Relaxed structures from a DFT study of B substituting for Si at the coincidence interface of C54 TiSi2(001) with Ta-terminated WC-type TaN(0001)

They can include metastable forms and reference structures, such as a clean host or a free molecule. Learned potentials proposed many of the starting structures, and made any amorphous part.

A slab (BN57Si83Ta76Ti42), relaxed in r2SCAN with the first 59 atoms held:
259
Lattice="11.873 4.1324 0 2.3153 12.3972 0 0 0 34.83" pbc="T T F"
N 11.844 4.145 13.745
N 8.96 4.377 13.738
N 6.085 4.59 13.733
N 10.556 6.762 13.746
N 7.686 6.989 13.722
N 4.837 7.207 13.717
N 1.982 7.398 13.747
N 12.201 9.172 13.735
N 6.466 9.595 13.705
N 3.54 9.807 13.711
N 9.671 14.342 13.713
N 4.454 2.196 13.775
N 1.575 2.393 13.783
N 3.201 4.788 13.755
N 9.325 9.377 13.777
N 10.945 11.767 13.788
N 8.063 11.978 13.762
N 5.159 12.203 13.761
N 12.563 14.166 13.763
Ta 7.452 3.585 15.12
Ta 4.952 8.907 15.101
Ta 4.6 3.892 15.247
Ta 1.677 4.059 15.21
Ta 11.893 5.793 15.221
Ta 8.993 6.063 15.205
Ta 6.201 6.26 15.228
Ta 3.402 6.442 15.21
Ta 10.73 8.451 15.205
Ta 7.803 8.623 15.22
Ta 2.095 9.028 15.248
Ta 12.369 10.837 15.216
Ta 6.556 11.261 15.179
Ta 3.634 11.432 15.209
Ta 11.091 13.462 15.218
Ta 8.157 13.649 15.183
Ta 2.965 1.464 15.34
Ta 9.436 11.041 15.331
Ta 12.641 15.888 15.252
Si 10.111 5.504 17.448
Si 2.297 7.098 17.423
Si 11.968 9.564 17.449
Si 7.32 9.838 17.435
Si 5.025 10.939 17.399
Si 9.688 13.972 17.405
Si 5.088 2.686 17.46
Si 5.08 5.472 17.479
Si 7.348 7.04 17.46
Si 12.4 7.008 17.458
Ti 7.539 4.386 17.619
Ti 4.884 8.118 17.614
Si 2.646 9.87 17.597
Si 12.076 15.005 17.581
Ti 2.792 4.176 17.679
Ti 9.619 8.371 17.657
Ti 11.904 12.332 17.666
Ti 2.766 12.532 17.655
Ti 7.364 12.45 17.655
Si 2.771 1.491 17.88
Si 9.625 11.016 17.877
Ta 2.973 1.469 6.51
Ta 7.47 3.642 6.503
Ta 4.588 3.86 6.507
Ta 1.707 4.078 6.51
Ta 11.966 5.819 6.509
Ta 9.086 6.036 6.504
Ta 6.204 6.253 6.501
Ta 3.323 6.47 6.504
Ta 10.701 8.429 6.508
Ta 7.821 8.647 6.503
Ta 4.939 8.864 6.5
Ta 2.058 9.081 6.504
Ta 12.316 10.82 6.508
Ta 9.436 11.039 6.509
Ta 6.555 11.258 6.506
Ta 3.674 11.475 6.506
Ta 11.05 13.43 6.507
Ta 8.169 13.648 6.508
Ta 12.666 15.823 6.506
N 4.471 2.192 7.983
N 1.591 2.411 7.985
N 11.849 4.152 7.981
N 8.969 4.368 7.977
N 6.086 4.585 7.976
N 3.206 4.802 7.981
N 10.585 6.762 7.981
N 7.704 6.979 7.975
N 4.822 7.195 7.974
N 1.941 7.413 7.979
N 12.2 9.153 7.983
N 9.32 9.373 7.981
N 6.439 9.59 7.975
N 3.556 9.807 7.976
N 10.934 11.763 7.983
N 8.055 11.981 7.982
N 5.172 12.2 7.981
N 12.549 14.155 7.979
N 9.668 14.371 7.98
Ta 2.971 1.469 9.411
Ta 7.468 3.642 9.397
Ta 4.586 3.859 9.404
Ta 1.706 4.077 9.408
Ta 11.964 5.819 9.407
Ta 9.084 6.036 9.399
Ta 6.204 6.253 9.395
Ta 3.322 6.469 9.399
Ta 10.7 8.429 9.405
Ta 7.821 8.647 9.398
Ta 4.939 8.864 9.392
Ta 2.058 9.08 9.4
Ta 12.316 10.82 9.406
Ta 9.436 11.039 9.409
Ta 6.554 11.258 9.401
Ta 3.672 11.475 9.401
Ta 11.05 13.429 9.404
Ta 8.168 13.647 9.404
Ta 12.665 15.823 9.402
N 4.823 7.195 10.845
N 6.442 9.592 10.847
N 3.555 9.808 10.849
N 4.466 2.191 10.867
N 1.59 2.409 10.869
N 11.846 4.152 10.86
N 8.968 4.368 10.852
N 6.084 4.584 10.852
N 3.205 4.799 10.859
N 10.582 6.762 10.859
N 7.703 6.98 10.851
N 1.944 7.412 10.858
N 12.2 9.154 10.862
N 9.322 9.376 10.861
N 10.935 11.761 10.864
N 8.057 11.98 10.861
N 5.171 12.204 10.863
N 12.551 14.155 10.859
N 9.668 14.368 10.854
Ta 2.965 1.468 12.335
Ta 7.467 3.639 12.291
Ta 4.583 3.855 12.313
Ta 1.704 4.075 12.317
Ta 11.957 5.819 12.316
Ta 9.082 6.037 12.303
Ta 6.2 6.252 12.294
Ta 3.327 6.464 12.304
Ta 10.699 8.433 12.312
Ta 7.825 8.654 12.299
Ta 4.942 8.866 12.281
Ta 2.059 9.081 12.308
Ta 12.321 10.821 12.314
Ta 9.443 11.039 12.332
Ta 6.557 11.261 12.303
Ta 3.67 11.477 12.304
Ta 11.054 13.424 12.311
Ta 8.168 13.643 12.307
Ta 12.662 15.821 12.311
Ti 3.794 6.248 19.615
Ti 8.613 6.253 19.616
Si 8.685 3.508 19.709
Si 6.181 4.84 19.683
Si 10.969 4.836 19.722
Si 1.405 4.876 19.693
Si 10.997 7.623 19.679
Si 6.229 7.657 19.687
Si 3.73 8.994 19.703
Ti 6.157 10.382 19.698
Si 13.295 11.804 19.72
Ti 8.563 14.521 19.709
Ti 1.459 2.144 19.807
Si 3.92 3.474 19.784
Si 8.492 9.03 19.77
Ti 10.945 10.358 19.798
Si 3.856 11.786 19.797
Si 8.535 11.8 19.831
Si 6.19 13.111 19.838
Si 10.861 13.128 19.805
Ti 13.3 14.521 19.777
Si 3.789 4.877 21.833
Si 8.551 4.875 21.83
Ti 6.204 6.241 21.826
Si 3.85 7.623 21.814
Si 8.611 7.626 21.829
Si 6.133 8.971 21.84
Si 1.445 0.724 21.912
Ti 3.848 2.13 21.935
Si 1.508 3.546 21.905
Si 6.275 3.527 21.861
Ti 10.975 6.248 21.863
Ti 1.434 6.254 21.859
Si 10.902 8.953 21.889
Ti 3.787 10.364 21.879
Ti 8.544 10.379 21.909
Si 6.196 11.743 21.909
Si 10.947 11.779 21.896
Si 13.258 13.124 21.877
Si 8.508 13.159 21.914
Ti 10.922 14.542 21.897
Si 13.326 15.912 21.894
Si 4.982 6.917 23.934
Si 0.311 1.449 24.042
Si 7.363 2.802 24.022
Ti 5.008 4.179 23.982
Ti 9.768 4.184 23.994
Si 2.642 5.548 24
Si 7.419 5.564 23.993
Si 9.72 6.918 23.969
Ti 2.639 8.336 23.958
Ti 7.38 8.311 23.971
Ti 12.133 8.304 24.02
Si 5.042 9.713 23.962
Si 9.787 9.7 23.992
Si 2.58 11.074 24.032
Si 7.342 11.07 24.037
Si 12.11 11.066 24.01
Ti 4.986 12.458 24.023
Ti 9.74 12.452 24.011
Si 7.39 13.84 24.039
Si 12.149 13.83 24.011
Si 2.598 2.817 24.059
Si 2.705 6.969 26.001
Si 4.986 5.586 26.087
Si 9.73 5.576 26.102
Si 7.303 6.952 26.117
Ti 5 8.31 26.069
Ti 9.74 8.297 26.121
Si 7.434 9.679 26.137
Si 12.052 9.672 26.083
Si 5.02 11.025 26.116
Si 9.765 11.04 26.129
Si 9.796 13.817 26.137
Si 12.128 15.184 26.127
Si 2.663 1.434 26.164
Si 4.974 2.83 26.153
Ti 2.586 4.219 26.237
Ti 7.372 4.183 26.22
Si 12.078 6.962 26.222
Si 2.702 9.696 26.165
Ti 12.183 12.434 26.186
Ti 2.608 12.454 26.227
Ti 7.4 12.452 26.213
B 1.424 6.411 27.423
Si 5.938 4.97 28.23
Si 10.73 5.074 28.249
Ti 8.446 6.218 28.219
Ti 3.687 6.268 28.201
Si 4.021 11.639 28.249
Ti 8.554 14.499 28.205
Ti 1.392 2.015 28.266
Si 3.918 3.432 28.296
Si 8.798 3.411 28.257
Si 6.111 7.678 28.273
Si 3.934 8.939 28.318
Si 8.526 8.93 28.262
Ti 11.037 10.347 28.261
Ti 6.273 10.396 28.271
Si 8.752 11.625 28.274
Si 10.831 13.103 28.298
Si 6.032 13.187 28.269
Ti 13.403 14.583 28.252
Si 10.949 7.659 28.355
Si 13.006 12.063 28.741

A slab (BN57Si83Ta76Ti42), relaxed in r2SCAN with the first 59 atoms held:
259
Lattice="11.873 4.1324 0 2.3153 12.3972 0 0 0 34.83" pbc="T T F"
N 11.844 4.145 13.745
N 8.96 4.377 13.738
N 6.085 4.59 13.733
N 10.556 6.762 13.746
N 7.686 6.989 13.722
N 4.837 7.207 13.717
N 1.982 7.398 13.747
N 12.201 9.172 13.735
N 6.466 9.595 13.705
N 3.54 9.807 13.711
N 9.671 14.342 13.713
N 4.454 2.196 13.775
N 1.575 2.393 13.783
N 3.201 4.788 13.755
N 9.325 9.377 13.777
N 10.945 11.767 13.788
N 8.063 11.978 13.762
N 5.159 12.203 13.761
N 12.563 14.166 13.763
Ta 7.452 3.585 15.12
Ta 4.952 8.907 15.101
Ta 4.6 3.892 15.247
Ta 1.677 4.059 15.21
Ta 11.893 5.793 15.221
Ta 8.993 6.063 15.205
Ta 6.201 6.26 15.228
Ta 3.402 6.442 15.21
Ta 10.73 8.451 15.205
Ta 7.803 8.623 15.22
Ta 2.095 9.028 15.248
Ta 12.369 10.837 15.216
Ta 6.556 11.261 15.179
Ta 3.634 11.432 15.209
Ta 11.091 13.462 15.218
Ta 8.157 13.649 15.183
Ta 2.965 1.464 15.34
Ta 9.436 11.041 15.331
Ta 12.641 15.888 15.252
Si 10.111 5.504 17.448
Si 2.297 7.098 17.423
Si 11.968 9.564 17.449
Si 7.32 9.838 17.435
Si 5.025 10.939 17.399
Si 9.688 13.972 17.405
Si 5.088 2.686 17.46
Si 5.08 5.472 17.479
Si 7.348 7.04 17.46
Si 12.4 7.008 17.458
Ti 7.539 4.386 17.619
Ti 4.884 8.118 17.614
Si 2.646 9.87 17.597
Si 12.076 15.005 17.581
Ti 2.792 4.176 17.679
Ti 9.619 8.371 17.657
Ti 11.904 12.332 17.666
Ti 2.766 12.532 17.655
Ti 7.364 12.45 17.655
Si 2.771 1.491 17.88
Si 9.625 11.016 17.877
Ta 2.973 1.469 6.51
Ta 7.47 3.642 6.503
Ta 4.588 3.86 6.507
Ta 1.707 4.078 6.51
Ta 11.966 5.819 6.509
Ta 9.086 6.036 6.504
Ta 6.204 6.253 6.501
Ta 3.323 6.47 6.504
Ta 10.701 8.429 6.508
Ta 7.821 8.647 6.503
Ta 4.939 8.864 6.5
Ta 2.058 9.081 6.504
Ta 12.316 10.82 6.508
Ta 9.436 11.039 6.509
Ta 6.555 11.258 6.506
Ta 3.674 11.475 6.506
Ta 11.05 13.43 6.507
Ta 8.169 13.648 6.508
Ta 12.666 15.823 6.506
N 4.471 2.192 7.983
N 1.591 2.411 7.985
N 11.849 4.152 7.981
N 8.969 4.368 7.977
N 6.086 4.585 7.976
N 3.206 4.802 7.981
N 10.585 6.762 7.981
N 7.704 6.979 7.975
N 4.822 7.195 7.974
N 1.942 7.413 7.979
N 12.2 9.153 7.983
N 9.32 9.373 7.981
N 6.439 9.59 7.975
N 3.556 9.807 7.976
N 10.934 11.763 7.983
N 8.055 11.981 7.982
N 5.172 12.2 7.982
N 12.549 14.155 7.98
N 9.668 14.371 7.98
Ta 2.971 1.469 9.411
Ta 7.468 3.642 9.397
Ta 4.586 3.858 9.404
Ta 1.707 4.077 9.408
Ta 11.964 5.819 9.407
Ta 9.084 6.036 9.399
Ta 6.204 6.253 9.395
Ta 3.322 6.469 9.399
Ta 10.7 8.429 9.405
Ta 7.821 8.647 9.398
Ta 4.939 8.864 9.392
Ta 2.058 9.08 9.4
Ta 12.316 10.82 9.406
Ta 9.436 11.039 9.409
Ta 6.554 11.258 9.401
Ta 3.672 11.475 9.402
Ta 11.05 13.429 9.404
Ta 8.168 13.647 9.405
Ta 12.665 15.823 9.402
N 4.823 7.195 10.845
N 6.442 9.592 10.847
N 3.555 9.808 10.849
N 4.466 2.191 10.867
N 1.59 2.409 10.869
N 11.846 4.152 10.86
N 8.968 4.368 10.852
N 6.084 4.584 10.852
N 3.205 4.799 10.859
N 10.582 6.762 10.859
N 7.703 6.98 10.851
N 1.944 7.412 10.858
N 12.2 9.154 10.862
N 9.322 9.376 10.861
N 10.935 11.761 10.865
N 8.057 11.98 10.861
N 5.171 12.204 10.863
N 12.551 14.155 10.86
N 9.668 14.368 10.855
Ta 2.965 1.468 12.335
Ta 7.467 3.639 12.291
Ta 4.583 3.855 12.313
Ta 1.704 4.075 12.317
Ta 11.957 5.819 12.316
Ta 9.082 6.037 12.303
Ta 6.2 6.252 12.294
Ta 3.327 6.464 12.304
Ta 10.699 8.433 12.312
Ta 7.825 8.654 12.299
Ta 4.942 8.866 12.281
Ta 2.059 9.081 12.308
Ta 12.321 10.821 12.314
Ta 9.443 11.039 12.332
Ta 6.557 11.261 12.303
Ta 3.67 11.477 12.304
Ta 11.054 13.424 12.312
Ta 8.168 13.643 12.307
Ta 12.662 15.821 12.311
Ti 3.79 6.249 19.622
Ti 8.615 6.254 19.609
Si 8.686 3.506 19.704
Si 6.182 4.849 19.692
Si 10.971 4.838 19.721
Si 1.403 4.875 19.697
Si 11.003 7.623 19.679
Si 6.228 7.652 19.691
Si 3.722 8.991 19.707
Ti 6.152 10.381 19.692
Si 13.293 11.804 19.724
Ti 8.564 14.523 19.717
Ti 1.462 2.146 19.806
Si 3.918 3.482 19.786
Si 8.489 9.027 19.762
Ti 10.943 10.356 19.799
Si 3.851 11.782 19.801
Si 8.531 11.796 19.828
Si 6.195 13.116 19.831
Si 10.865 13.122 19.809
Ti 13.299 14.519 19.773
Si 8.558 4.874 21.814
Ti 6.197 6.252 21.844
Si 3.842 7.626 21.833
Si 8.617 7.62 21.818
Si 6.121 8.977 21.834
Si 1.448 0.726 21.906
Ti 3.85 2.131 21.922
Si 1.512 3.546 21.911
Si 6.269 3.533 21.873
Si 3.784 4.878 21.856
Ti 10.972 6.247 21.867
Ti 1.438 6.253 21.865
Si 10.902 8.951 21.895
Ti 3.788 10.361 21.893
Ti 8.549 10.367 21.897
Si 6.174 11.754 21.884
Si 10.947 11.775 21.901
Si 8.522 13.146 21.911
Si 13.264 13.127 21.877
Ti 10.912 14.548 21.892
Si 13.322 15.908 21.882
Ti 7.377 8.305 23.925
Si 0.314 1.454 24.026
Ti 5.018 4.182 24.003
Ti 9.769 4.207 23.98
Si 7.423 5.515 23.966
Si 2.671 5.573 24.026
Si 4.963 6.948 23.988
Si 9.718 6.94 23.984
Ti 2.613 8.311 23.982
Ti 12.131 8.318 24.027
Si 5.031 9.662 24.013
Si 9.792 9.708 24.022
Si 12.093 11.043 23.99
Si 2.582 11.092 24.014
Si 7.323 11.093 23.955
Ti 4.99 12.456 24.026
Ti 9.747 12.454 24.036
Si 7.398 13.843 24.009
Si 12.141 13.857 23.981
Si 2.601 2.794 24.061
Si 7.359 2.812 24.055
Si 7.367 6.876 26.016
Si 7.474 9.802 26.002
Si 4.913 5.591 26.086
Si 9.741 5.575 26.096
Si 2.526 6.976 26.124
Si 2.668 9.698 26.119
Si 5.01 11.015 26.108
Ti 7.394 12.425 26.132
Ti 12.106 12.472 26.093
Si 12.055 15.226 26.115
Si 2.759 1.429 26.232
Si 4.979 2.714 26.153
Ti 2.678 4.174 26.25
Si 12.131 6.961 26.154
Ti 9.679 8.327 26.174
Si 12.144 9.698 26.164
Si 9.718 11.049 26.212
Ti 2.627 12.46 26.21
Si 9.795 13.841 26.181
Ti 7.306 4.228 26.285
Ti 5.076 8.264 26.251
B 7.511 8.395 27.481
Si 6.109 6.128 28.114
Ti 1.344 1.953 28.245
Si 4.769 3.995 28.183
Si 10.751 5.01 28.236
Ti 8.601 6.424 28.212
Si 3.702 9.079 28.249
Ti 6.25 10.243 28.194
Ti 13.383 14.699 28.211
Si 8.732 3.464 28.254
Si 1.256 4.705 28.305
Ti 3.563 6.288 28.251
Si 10.975 7.637 28.272
Ti 11.056 10.47 28.314
Si 4.083 11.649 28.253
Si 13.284 12.077 28.339
Si 11.058 13.195 28.326
Ti 8.578 14.328 28.33
Si 8.467 11.674 28.353
Si 6.216 13.032 28.371
Si 8.958 9.075 28.721

A slab (N57Si84Ta76Ti42), relaxed in r2SCAN with the first 59 atoms held:
259
Lattice="11.873 4.1324 0 2.3153 12.3972 0 0 0 34.83" pbc="T T F"
N 11.844 4.145 13.745
N 8.96 4.377 13.738
N 6.085 4.59 13.733
N 10.556 6.762 13.746
N 7.686 6.989 13.722
N 4.837 7.207 13.717
N 1.982 7.398 13.747
N 12.201 9.172 13.735
N 6.466 9.595 13.705
N 3.54 9.807 13.711
N 9.671 14.342 13.713
N 4.454 2.196 13.775
N 1.575 2.393 13.783
N 3.201 4.788 13.755
N 9.325 9.377 13.777
N 10.945 11.767 13.788
N 8.063 11.978 13.762
N 5.159 12.203 13.761
N 12.563 14.166 13.763
Ta 7.452 3.585 15.12
Ta 4.952 8.907 15.101
Ta 4.6 3.892 15.247
Ta 1.677 4.059 15.21
Ta 11.893 5.793 15.221
Ta 8.993 6.063 15.205
Ta 6.201 6.26 15.228
Ta 3.402 6.442 15.21
Ta 10.73 8.451 15.205
Ta 7.803 8.623 15.22
Ta 2.095 9.028 15.248
Ta 12.369 10.837 15.216
Ta 6.556 11.261 15.179
Ta 3.634 11.432 15.209
Ta 11.091 13.462 15.218
Ta 8.157 13.649 15.183
Ta 2.965 1.464 15.34
Ta 9.436 11.041 15.331
Ta 12.641 15.888 15.252
Si 10.111 5.504 17.448
Si 2.297 7.098 17.423
Si 11.968 9.564 17.449
Si 7.32 9.838 17.435
Si 5.025 10.939 17.399
Si 9.688 13.972 17.405
Si 5.088 2.686 17.46
Si 5.08 5.472 17.479
Si 7.348 7.04 17.46
Si 12.4 7.008 17.458
Ti 7.539 4.386 17.619
Ti 4.884 8.118 17.614
Si 2.646 9.87 17.597
Si 12.076 15.005 17.581
Ti 2.792 4.176 17.679
Ti 9.619 8.371 17.657
Ti 11.904 12.332 17.666
Ti 2.766 12.532 17.655
Ti 7.364 12.45 17.655
Si 2.771 1.491 17.88
Si 9.625 11.016 17.877
Ta 2.973 1.469 6.51
Ta 7.47 3.642 6.503
Ta 4.588 3.86 6.507
Ta 1.707 4.078 6.51
Ta 11.966 5.819 6.509
Ta 9.086 6.036 6.504
Ta 6.204 6.253 6.501
Ta 3.323 6.47 6.504
Ta 10.701 8.429 6.508
Ta 7.821 8.647 6.503
Ta 4.939 8.864 6.5
Ta 2.058 9.081 6.504
Ta 12.316 10.82 6.508
Ta 9.436 11.039 6.509
Ta 6.555 11.258 6.506
Ta 3.674 11.475 6.506
Ta 11.05 13.43 6.507
Ta 8.169 13.648 6.508
Ta 12.666 15.823 6.506
N 4.471 2.192 7.983
N 1.591 2.411 7.985
N 11.849 4.152 7.981
N 8.969 4.368 7.977
N 6.086 4.585 7.976
N 3.206 4.802 7.981
N 10.585 6.762 7.981
N 7.704 6.979 7.975
N 4.822 7.195 7.974
N 1.941 7.413 7.979
N 12.2 9.153 7.983
N 9.32 9.373 7.981
N 6.439 9.59 7.975
N 3.556 9.807 7.976
N 10.934 11.763 7.983
N 8.055 11.981 7.982
N 5.172 12.2 7.981
N 12.549 14.155 7.979
N 9.668 14.371 7.98
Ta 2.971 1.469 9.411
Ta 7.468 3.642 9.397
Ta 4.586 3.858 9.404
Ta 1.706 4.077 9.408
Ta 11.964 5.819 9.407
Ta 9.084 6.036 9.399
Ta 6.204 6.253 9.395
Ta 3.322 6.469 9.399
Ta 10.7 8.429 9.405
Ta 7.821 8.647 9.398
Ta 4.939 8.864 9.392
Ta 2.058 9.08 9.4
Ta 12.316 10.82 9.406
Ta 9.436 11.039 9.409
Ta 6.554 11.258 9.401
Ta 3.672 11.475 9.402
Ta 11.05 13.429 9.404
Ta 8.168 13.647 9.404
Ta 12.665 15.823 9.402
N 4.823 7.195 10.845
N 6.442 9.592 10.847
N 3.555 9.808 10.849
N 4.466 2.191 10.867
N 1.59 2.408 10.869
N 11.846 4.152 10.86
N 8.968 4.368 10.852
N 6.084 4.584 10.852
N 3.205 4.799 10.859
N 10.582 6.762 10.859
N 7.703 6.98 10.851
N 1.944 7.412 10.858
N 12.2 9.154 10.862
N 9.322 9.376 10.861
N 10.935 11.761 10.864
N 8.057 11.98 10.861
N 5.171 12.204 10.863
N 12.551 14.155 10.859
N 9.668 14.368 10.854
Ta 2.965 1.468 12.335
Ta 7.467 3.639 12.291
Ta 4.583 3.855 12.313
Ta 1.704 4.075 12.317
Ta 11.957 5.819 12.316
Ta 9.082 6.037 12.303
Ta 6.2 6.252 12.294
Ta 3.327 6.464 12.304
Ta 10.699 8.433 12.312
Ta 7.825 8.654 12.299
Ta 4.942 8.866 12.281
Ta 2.059 9.081 12.308
Ta 12.321 10.821 12.314
Ta 9.443 11.039 12.332
Ta 6.557 11.261 12.303
Ta 3.67 11.477 12.304
Ta 11.054 13.424 12.311
Ta 8.168 13.643 12.307
Ta 12.662 15.821 12.311
Ti 3.793 6.253 19.616
Ti 8.617 6.26 19.618
Si 8.687 3.511 19.707
Si 10.973 4.84 19.72
Si 1.405 4.881 19.696
Si 6.188 4.854 19.689
Si 11.005 7.629 19.68
Si 6.234 7.655 19.697
Si 3.723 8.986 19.706
Ti 6.154 10.375 19.697
Si 13.294 11.804 19.724
Ti 8.565 14.519 19.715
Ti 1.462 2.149 19.797
Si 3.916 3.479 19.774
Si 8.485 9.024 19.778
Ti 10.942 10.357 19.808
Si 3.851 11.776 19.788
Si 8.532 11.789 19.835
Si 6.195 13.102 19.826
Si 10.862 13.119 19.816
Ti 13.297 14.517 19.771
Si 3.79 4.883 21.831
Si 8.556 4.882 21.828
Ti 6.198 6.252 21.849
Si 3.852 7.624 21.831
Si 1.457 0.724 21.878
Ti 3.859 2.128 21.901
Si 6.275 3.531 21.856
Si 1.493 3.55 21.889
Ti 1.426 6.259 21.868
Ti 10.96 6.258 21.864
Si 8.622 7.632 21.851
Si 6.132 8.966 21.855
Si 10.884 8.957 21.92
Ti 3.804 10.354 21.875
Ti 8.559 10.365 21.924
Si 6.204 11.742 21.888
Si 10.947 11.774 21.92
Si 8.524 13.149 21.919
Si 13.265 13.125 21.878
Ti 10.924 14.546 21.896
Si 13.321 15.907 21.873
Si 0.309 1.451 23.965
Si 2.615 2.796 23.995
Si 7.375 2.838 24.021
Ti 5.022 4.199 23.969
Ti 9.787 4.197 23.982
Si 2.672 5.579 23.968
Si 7.434 5.559 23.976
Si 4.992 6.938 24.018
Ti 2.626 8.298 23.979
Ti 7.38 8.32 23.988
Ti 12.149 8.33 24.029
Si 5.032 9.682 24.029
Si 2.58 11.042 23.961
Si 12.077 11.047 24.031
Si 7.324 11.06 23.996
Ti 4.981 12.442 23.988
Ti 9.721 12.436 24.049
Si 12.132 13.809 24.005
Si 7.384 13.866 24.013
Si 9.734 6.953 24.052
Si 9.8 9.701 24.095
Si 2.725 1.432 26.113
Ti 2.621 4.181 26.114
Si 4.94 5.535 26.085
Si 9.894 5.528 26.148
Si 2.62 6.928 26.099
Si 7.502 6.917 26.058
Si 12.17 6.899 26.12
Si 2.658 9.682 26.106
Si 7.405 9.795 26.122
Si 4.933 11.064 26.124
Ti 2.619 12.434 26.057
Ti 7.343 12.463 26.109
Si 9.734 13.883 26.131
Si 12.075 15.193 26.11
Si 5.004 2.844 26.155
Ti 7.412 4.248 26.219
Ti 5.066 8.292 26.239
Si 12.126 9.684 26.199
Ti 12.095 12.447 26.196
Ti 9.717 8.326 26.336
Si 9.647 11.078 26.276
Si 6.228 6.214 28.005
Si 7.416 8.453 28.143
Ti 1.547 2 28.239
Ti 6.262 2.285 28.242
Si 8.77 3.449 28.238
Si 1.626 7.558 28.231
Si 3.686 9.052 28.228
Ti 13.25 14.406 28.22
Si 3.889 3.496 28.268
Si 11.067 4.707 28.294
Si 1.388 4.795 28.272
Ti 3.739 6.133 28.253
Ti 8.769 6.209 28.285
Si 11.213 7.38 28.32
Ti 11.004 10.502 28.331
Ti 6.11 10.626 28.28
Si 3.657 11.701 28.262
Si 10.692 13.205 28.259
Si 6.319 13.314 28.269
Si 8.433 12.005 28.452
Si 9.503 8.614 29.245
